Relaxed structures: Pm-3m CuAu3(111) on Fm-3m CoSi2(111)

3 cells of CuAu3(111) on 7 of CoSi2(111), with [11-2] along [2-31]; the film is strained by +1.4% and +1.4% in the plane and −1.3% along its normal. The learned potential PET-MAD placed the film on the substrate, for up to three pairs of terminations. DFT then relaxed up to 6 Å on each side of the interface, with the rest of the substrate held and the rest of the film rigid, and the same atoms of each slab alone.

The interface (45 Au, 28 Co, 15 Cu and 56 Si atoms), relaxed in r2SCAN+rVV10:
144
Lattice="-1.8766 9.7513 0 -7.5065 -6.5009 0 0 0 35.84" pbc="T T F"
Si -7.512 -4.333 7.122
Si -5.635 -1.082 7.122
Si -1.882 -1.083 7.122
Si -7.512 2.168 7.122
Si -3.759 2.168 7.122
Si -5.635 5.418 7.122
Si -1.882 5.418 7.122
Co -5.634 -3.252 7.74
Co -7.511 -0.002 7.74
Co -3.757 -0.002 7.74
Co -0.004 -0.002 7.74
Co -5.634 3.248 7.74
Co -1.881 3.248 7.74
Co -3.757 6.499 7.74
Si -7.51 -2.167 8.516
Si -3.757 -2.167 8.516
Si -5.634 1.083 8.516
Si -1.881 1.083 8.516
Si -7.51 4.333 8.516
Si -3.757 4.333 8.516
Si -1.881 7.584 8.516
Si -5.633 -3.249 10.04
Si -7.509 0.002 10.04
Si -3.756 0.001 10.04
Si -0.003 0.001 10.04
Si -5.633 3.252 10.04
Si -1.879 3.252 10.04
Si -3.756 6.502 10.04
Co -7.513 -2.167 10.813
Co -3.76 -2.167 10.813
Co -5.637 1.084 10.813
Co -1.883 1.084 10.813
Co -7.513 4.334 10.813
Co -3.76 4.334 10.813
Co -1.883 7.585 10.813
Si -7.51 -4.333 11.58
Si -5.633 -1.083 11.58
Si -1.88 -1.083 11.58
Si -7.51 2.168 11.58
Si -3.757 2.168 11.58
Si -5.633 5.418 11.58
Si -1.88 5.418 11.58
Si -7.513 -2.167 13.111
Si -3.75 -2.154 13.11
Si -5.637 1.092 13.107
Si -1.858 1.09 13.112
Si -7.501 4.349 13.115
Si -3.759 4.357 13.106
Si -1.872 7.595 13.107
Co -3.746 2.191 13.85
Co -7.491 -4.323 13.905
Co -5.641 -1.086 13.876
Co -1.857 -1.077 13.884
Co -7.514 2.181 13.884
Co -5.625 5.442 13.896
Co -1.881 5.436 13.868
Si -7.508 0.019 14.635
Si -3.755 0.019 14.561
Si -5.632 3.271 14.611
Si -1.871 3.267 14.624
Si -7.497 -6.479 14.669
Si -5.622 -3.238 14.68
Si -3.753 6.522 14.667
Si -5.621 -1.074 16.132
Si -1.847 -1.066 16.143
Si -3.743 2.187 16.095
Si -1.879 5.434 16.109
Si -7.488 -4.321 16.18
Si -7.507 2.174 16.152
Si -5.611 5.431 16.171
Co -3.746 0.023 16.818
Co -7.524 0.012 16.947
Co -5.619 3.237 16.89
Co -1.866 3.289 16.923
Co -7.505 -6.463 17.015
Co -5.59 -3.24 17.034
Co -3.723 6.501 17.017
Si -7.469 -2.133 17.479
Si -3.696 -2.07 17.541
Si -3.771 4.29 17.535
Si -5.568 1.063 17.579
Si -1.966 1.114 17.55
Si -7.464 4.313 17.553
Si -1.876 7.63 17.561
Cu -1.795 5.51 18.785
Cu -3.78 0.222 19.356
Au -6.658 -0.14 19.512
Au -5.585 2.656 19.533
Au -2.681 2.953 19.515
Au -3.678 7.8 19.495
Au -8.427 2.087 19.631
Au -7.433 -2.893 19.742
Au -4.733 -2.458 19.662
Au -0.917 0.776 19.691
Au -4.452 5.167 19.721
Cu -7.496 4.736 19.818
Au -3.362 -1.239 21.799
Au -5.246 0.862 21.77
Cu -6.197 -1.769 21.935
Au -8.069 0.35 21.878
Au -2.475 1.458 21.889
Au -7.091 3.03 21.913
Cu -4.312 3.559 21.895
Au -1.559 4.172 21.895
Au -6.143 5.765 21.939
Au -3.366 6.382 21.946
Cu -2.456 8.994 21.932
Au -7.168 -4.539 21.958
Au -5.873 -3.447 24.16
Au -7.749 -1.28 24.16
Au -4.934 -0.739 24.16
Au -2.119 -0.197 24.16
Cu -6.811 1.428 24.16
Au -3.996 1.97 24.16
Cu -1.181 2.512 24.16
Au -8.688 3.595 24.16
Au -5.873 4.137 24.16
Au -3.058 4.679 24.16
Cu -4.934 6.846 24.16
Au -2.119 7.387 24.16
Au -7.446 -2.91 26.421
Au -4.611 -2.369 26.421
Au -6.499 -0.187 26.421
Cu -3.693 0.346 26.445
Au -0.869 0.897 26.421
Au -8.364 1.965 26.421
Au -5.569 2.508 26.421
Au -2.734 3.048 26.421
Cu -7.446 4.679 26.445
Au -4.622 5.231 26.421
Cu -1.816 5.763 26.445
Au -3.692 7.925 26.421
Cu -6.181 -1.822 28.578
Cu -4.304 3.596 28.578
Cu -2.428 9.013 28.578
Au -7.095 -4.533 28.75
Au -3.38 -1.253 28.749
Au -8.079 0.326 28.749
Au -5.219 0.884 28.75
Au -2.449 1.409 28.749
Au -7.133 3.081 28.749
Au -1.503 4.165 28.749
Au -6.202 5.743 28.749
Au -3.342 6.301 28.75

The strained slab of Pm-3m CuAu3(111) alone (45 Au and 15 Cu atoms), relaxed in r2SCAN+rVV10:
60
Lattice="-1.8766 9.7513 0 -7.5065 -6.5009 0 0 0 22.4" pbc="T T F"
Au -7.412 -2.86 6.639
Au -4.655 -2.327 6.635
Au -6.491 -0.203 6.639
Au -0.862 0.88 6.639
Au -8.408 2.007 6.635
Au -5.535 2.558 6.639
Au -2.778 3.09 6.635
Au -4.615 5.214 6.639
Au -3.659 7.975 6.639
Cu -3.68 0.37 6.819
Cu -7.433 4.704 6.819
Cu -1.803 5.788 6.819
Au -7.117 -4.506 8.942
Cu -6.174 -1.799 8.932
Au -3.359 -1.273 8.948
Au -8.041 0.379 8.948
Au -5.241 0.911 8.942
Au -2.411 1.462 8.948
Au -7.112 3.061 8.948
Cu -4.298 3.618 8.932
Au -1.482 4.145 8.948
Au -6.165 5.796 8.948
Au -3.364 6.328 8.942
Cu -2.421 9.036 8.932
Au -5.853 -3.426 11.199
Au -7.73 -1.259 11.199
Au -4.915 -0.718 11.199
Au -2.1 -0.176 11.199
Cu -6.791 1.449 11.199
Au -3.976 1.991 11.199
Cu -1.161 2.533 11.199
Au -8.668 3.616 11.199
Au -5.853 4.158 11.199
Au -3.038 4.7 11.199
Cu -4.915 6.867 11.199
Au -2.1 7.408 11.199
Au -7.426 -2.889 13.46
Au -4.591 -2.348 13.46
Au -6.479 -0.166 13.46
Cu -3.673 0.366 13.484
Au -0.849 0.918 13.46
Au -8.344 1.986 13.46
Au -5.55 2.529 13.46
Au -2.714 3.069 13.46
Cu -7.426 4.7 13.484
Au -4.603 5.252 13.46
Cu -1.797 5.784 13.484
Au -3.673 7.946 13.46
Cu -6.162 -1.801 15.617
Cu -4.285 3.617 15.617
Cu -2.408 9.034 15.617
Au -7.076 -4.512 15.789
Au -3.361 -1.232 15.788
Au -8.059 0.346 15.788
Au -5.199 0.905 15.789
Au -2.429 1.43 15.788
Au -7.114 3.102 15.788
Au -1.484 4.186 15.788
Au -6.183 5.764 15.788
Au -3.323 6.322 15.789
